Relaxed surfaces of TiAlRu2 (I4/mmm)

Miller indices refer to the conventional cell with roughly a = 4.3 Å, c = 12.2 Å. A slab's termination, or an adsorbate's site, needn't be the most stable one. Unless it was free, the lattice is the bulk crystal's, which may come from another functional.

A (001) slab (4 Al, 8 Ru and 4 Ti atoms), relaxed in RPBE with the first 10 atoms held:
16
Lattice="4.3257 0 0 0 4.3257 0 0 0 25.447" pbc="T T F"
Al 0 0 6.166
Ti 2.163 2.163 6.212
Ru 2.163 0 7.54
Ru 0 2.163 7.54
Ti 0 0 9.157
Al 2.163 2.163 9.192
Ru 2.163 0 10.713
Ru 0 2.163 10.713
Al 2.163 2.163 12.234
Ti 0 0 12.269
Ru 2.163 0 13.767
Ru 0 2.163 13.767
Al 0 0 15.294
Ti 2.163 2.163 15.339
Ru 2.163 0 16.705
Ru 0 2.163 16.705

A (001) slab (4 Al, 8 Ru and 4 Ti atoms), relaxed in RPBE with the first 10 atoms held:
16
Lattice="4.3257 0 0 0 4.3257 0 0 0 25.447" pbc="T T F"
Ru 2.163 0 6.232
Ru 0 2.163 6.232
Al 0 0 7.643
Ti 2.163 2.163 7.597
Ru 2.163 0 9.167
Ru 0 2.163 9.167
Ti 0 0 10.678
Al 2.163 2.163 10.713
Ru 2.163 0 12.234
Ru 0 2.163 12.234
Ti 0 0 13.721
Al 2.163 2.163 13.715
Ru 2.163 0 15.363
Ru 0 2.163 15.363
Al 0 0 16.726
Ti 2.163 2.163 16.686

A (001) slab with CO added as an adsorbate (8 Al, 1 C, 1 O, 16 Ru and 8 Ti atoms), relaxed in RPBE with the first 20 atoms held:
34
Lattice="4.3257 4.3257 0 -4.3257 4.3257 0 0 0 25.447" pbc="T T F"
Al 0 0 6.166
Ti -2.163 2.163 6.212
Ti 2.163 2.163 6.212
Al 0 4.326 6.166
Ru 0 2.163 7.54
Ru -2.163 4.326 7.54
Ru 2.163 4.326 7.54
Ru 0 6.489 7.54
Ti 0 0 9.157
Al -2.163 2.163 9.192
Al 2.163 2.163 9.192
Ti 0 4.326 9.157
Ru 0 2.163 10.713
Ru -2.163 4.326 10.713
Ru 2.163 4.326 10.713
Ru 0 6.489 10.713
Al -2.163 2.163 12.234
Al 2.163 2.163 12.234
Ti 0 0 12.269
Ti 0 4.326 12.269
Ru 0 2.163 13.769
Ru -2.163 4.326 13.76
Ru 2.163 4.326 13.773
Ru 0 6.489 13.769
Ti 2.163 2.176 15.336
Al -4.304 4.326 15.299
Al -0.022 4.326 15.299
Ti 2.163 6.475 15.336
Ru 0 2.163 16.725
Ru 2.163 4.326 16.693
Ru 0 6.489 16.725
Ru -2.163 4.327 16.808
C -2.163 4.33 18.702
O -2.163 4.333 19.869

A (001) slab with CO added as an adsorbate (8 Al, 1 C, 1 O, 16 Ru and 8 Ti atoms), relaxed in RPBE with the first 20 atoms held:
34
Lattice="4.3257 4.3257 0 -4.3257 4.3257 0 0 0 25.447" pbc="T T F"
Al 0 0 6.166
Ti -2.163 2.163 6.212
Ti 2.163 2.163 6.212
Al 0 4.326 6.166
Ru 0 2.163 7.54
Ru -2.163 4.326 7.54
Ru 2.163 4.326 7.54
Ru 0 6.489 7.54
Ti 0 0 9.157
Al -2.163 2.163 9.192
Al 2.163 2.163 9.192
Ti 0 4.326 9.157
Ru 0 2.163 10.713
Ru -2.163 4.326 10.713
Ru 2.163 4.326 10.713
Ru 0 6.489 10.713
Al -2.163 2.163 12.234
Al 2.163 2.163 12.234
Ti 0 0 12.269
Ti 0 4.326 12.269
Ru -0.006 2.166 13.778
Ru -2.16 4.32 13.778
Ru 2.159 4.329 13.759
Ru 0.003 6.485 13.759
Ti 2.212 2.212 15.323
Al -0.005 4.321 15.284
Al 4.31 4.31 15.266
Ti 2.142 6.468 15.322
Ru 2.17 4.321 16.708
Ru -0.004 6.495 16.708
Ru -0.002 2.15 16.784
Ru -2.176 4.324 16.784
C -0.828 3.498 18.082
O -0.651 3.675 19.251

A (001) slab with CO added as an adsorbate (8 Al, 1 C, 1 O, 16 Ru and 8 Ti atoms), relaxed in RPBE with the first 20 atoms held:
34
Lattice="4.3257 4.3257 0 -4.3257 4.3257 0 0 0 25.447" pbc="T T F"
Al 0 0 6.166
Ti -2.163 2.163 6.212
Ti 2.163 2.163 6.212
Al 0 4.326 6.166
Ru 0 2.163 7.54
Ru -2.163 4.326 7.54
Ru 2.163 4.326 7.54
Ru 0 6.489 7.54
Ti 0 0 9.157
Al -2.163 2.163 9.192
Al 2.163 2.163 9.192
Ti 0 4.326 9.157
Ru 0 2.163 10.713
Ru -2.163 4.326 10.713
Ru 2.163 4.326 10.713
Ru 0 6.489 10.713
Al -2.163 2.163 12.234
Al 2.163 2.163 12.234
Ti 0 0 12.269
Ti 0 4.326 12.269
Ru -0.003 2.172 13.76
Ru -2.155 4.33 13.784
Ru 2.153 4.329 13.76
Ru -0.005 6.48 13.785
Al -0.008 0.007 15.202
Ti -2.161 2.161 15.321
Ti 2.128 2.198 15.346
Al 0.042 4.283 15.325
Ru -0.045 2.093 16.743
Ru 2.23 4.369 16.742
Ru -2.224 4.345 16.786
Ru -0.019 6.549 16.787
C -4.017 4.017 17.684
O -0.333 0.337 18.545

A (001) slab (8 Al, 16 Ru and 8 Ti atoms), relaxed in RPBE with the first 20 atoms held:
32
Lattice="4.3257 4.3257 0 -4.3257 4.3257 0 0 0 25.447" pbc="T T F"
Al 0 0 6.166
Ti -2.163 2.163 6.212
Ti 2.163 2.163 6.212
Al 0 4.326 6.166
Ru 0 2.163 7.54
Ru -2.163 4.326 7.54
Ru 2.163 4.326 7.54
Ru 0 6.489 7.54
Ti 0 0 9.157
Al -2.163 2.163 9.192
Al 2.163 2.163 9.192
Ti 0 4.326 9.157
Ru 0 2.163 10.713
Ru -2.163 4.326 10.713
Ru 2.163 4.326 10.713
Ru 0 6.489 10.713
Al -2.163 2.163 12.234
Al 2.163 2.163 12.234
Ti 0 0 12.269
Ti 0 4.326 12.269
Ru 0 2.163 13.767
Ru -2.163 4.325 13.767
Ru 2.162 4.326 13.767
Ru 0 6.488 13.767
Ti -2.163 2.163 15.338
Ti 2.163 2.163 15.338
Al -0.001 4.325 15.299
Al 4.325 4.325 15.296
Ru -0.001 2.16 16.707
Ru -2.166 4.324 16.707
Ru 2.162 4.325 16.708
Ru -0.001 6.488 16.708
